Relaxed structures: Immm Sr2PdO3(101) on P63/mmc WSe2(0001)

3 cells of Sr2PdO3(101) on 8 of WSe2(0001), with [13-1] along [5-4-10]; the film is strained by −0.4% and −4.6% in the plane and +2.6% along its normal. The learned potential PET-MAD placed the film on the substrate, for up to three pairs of terminations. DFT then relaxed up to 6 Å on each side of the interface, with the rest of the substrate held and the rest of the film rigid, and the same atoms of each slab alone.

The strained slab of Immm Sr2PdO3(101) alone (63 O, 21 Pd and 42 Sr atoms), relaxed in r2SCAN+rVV10:
126
Lattice="-1.6497 8.5719 0 -8.2483 -2.8573 0 0 0 38.4" pbc="T T F"
Sr -6.776 0.216 7.672
O -5.562 2.318 7.91
Sr -1.704 5.133 7.894
Sr -5.053 7.067 7.894
O -2.809 3.166 8.395
O -6.204 5.126 8.396
O -7.859 -1.661 8.508
Pd -3.92 1.472 8.627
Pd -7.116 3.317 8.627
Pd -2.243 8.066 8.864
O -5.016 -0.278 9.187
O -2.363 0.355 9.205
O -8.083 1.493 9.187
O -8.861 4.106 9.205
O -3.266 6.295 9.32
Sr -4.454 4.236 9.883
Sr -1.173 2.327 10.058
Sr -7.748 6.124 10.058
Sr -6.281 1.072 11.031
Sr -2.949 -0.767 11.242
Sr -1.291 5.895 11.242
O -7.433 -0.923 11.795
O -5.149 3.032 11.84
O -2.466 3.863 11.805
O -5.772 5.772 11.805
Pd -0.166 0.234 12.326
Pd -3.49 2.168 12.316
Pd -6.726 4.036 12.316
O -1.836 1.186 12.622
O -8.404 4.978 12.62
O -4.511 0.454 12.862
O -7.699 2.295 12.863
O -2.814 7.074 12.899
Sr -5.638 -1.622 13.583
Sr -0.689 3.14 13.583
Sr -3.988 5.045 13.583
Sr -2.497 -0.002 14.606
Sr -5.797 1.903 14.606
Sr -9.096 3.808 14.606
O -6.983 -0.138 15.217
O -2.034 4.624 15.217
O -5.333 6.529 15.217
Pd -7.974 -1.865 15.729
Pd -3.025 2.897 15.729
Pd -6.325 4.802 15.729
O -1.341 2.005 16.008
O -4.64 3.91 16.008
O -7.939 5.814 16.008
O -4.002 1.192 16.338
O -7.301 3.097 16.338
O -2.352 7.86 16.338
Sr -5.173 -0.817 17.064
Sr -8.472 1.088 17.064
Sr -3.523 5.85 17.064
Sr -2.032 0.803 18.087
Sr -5.332 2.708 18.087
Sr -8.631 4.613 18.087
O -6.518 0.667 18.697
O -1.569 5.429 18.697
O -4.868 7.334 18.697
Pd -7.51 -1.06 19.21
Pd -2.561 3.702 19.21
Pd -5.86 5.607 19.21
O -5.825 -1.952 19.489
O -0.876 2.81 19.489
O -4.175 4.715 19.489
O -0.238 0.093 19.819
O -3.537 1.998 19.819
O -6.836 3.903 19.819
Sr -4.708 -0.011 20.544
Sr -8.007 1.894 20.544
Sr -3.058 6.656 20.544
Sr -1.567 1.609 21.567
Sr -4.867 3.513 21.567
Sr -8.166 5.418 21.567
O -2.753 -0.433 22.178
O -6.053 1.472 22.178
O -9.352 3.377 22.178
Pd -7.045 -0.255 22.69
Pd -2.096 4.508 22.69
Pd -5.395 6.412 22.69
O -5.36 -1.147 22.969
O -8.659 0.758 22.969
O -3.71 5.52 22.969
O -8.021 -1.959 23.299
O -3.072 2.803 23.299
O -6.372 4.708 23.299
Sr -4.243 0.794 24.025
Sr -7.542 2.699 24.025
Sr -2.593 7.461 24.025
Sr -1.102 2.414 25.048
Sr -4.402 4.319 25.048
Sr -7.701 6.224 25.048
O -2.289 0.373 25.658
O -5.588 2.277 25.658
O -8.887 4.182 25.658
Pd -6.589 0.538 26.139
Pd -1.64 5.3 26.139
Pd -4.939 7.205 26.139
O -4.885 -0.318 26.415
O -8.184 1.587 26.415
O -3.235 6.349 26.415
O -7.563 -1.154 26.749
O -2.614 3.608 26.749
O -5.914 5.513 26.749
Sr -3.783 1.591 27.464
Sr -7.083 3.496 27.464
Sr -2.134 8.258 27.464
Sr -5.552 -1.475 28.547
Sr -8.851 0.43 28.547
Sr -3.902 5.192 28.547
O -1.805 1.203 29.319
O -5.104 3.108 29.319
O -8.404 5.013 29.319
O -4.391 0.533 29.591
O -7.691 2.438 29.591
O -2.742 7.2 29.591
Pd -2.841 -0.593 29.881
Pd -6.14 1.312 29.881
Pd -1.191 6.074 29.881
O -7.14 -0.417 30.159
O -2.191 4.346 30.159
O -5.491 6.25 30.159
Sr -8.254 -2.348 30.764
Sr -3.305 2.414 30.764
Sr -6.604 4.319 30.764
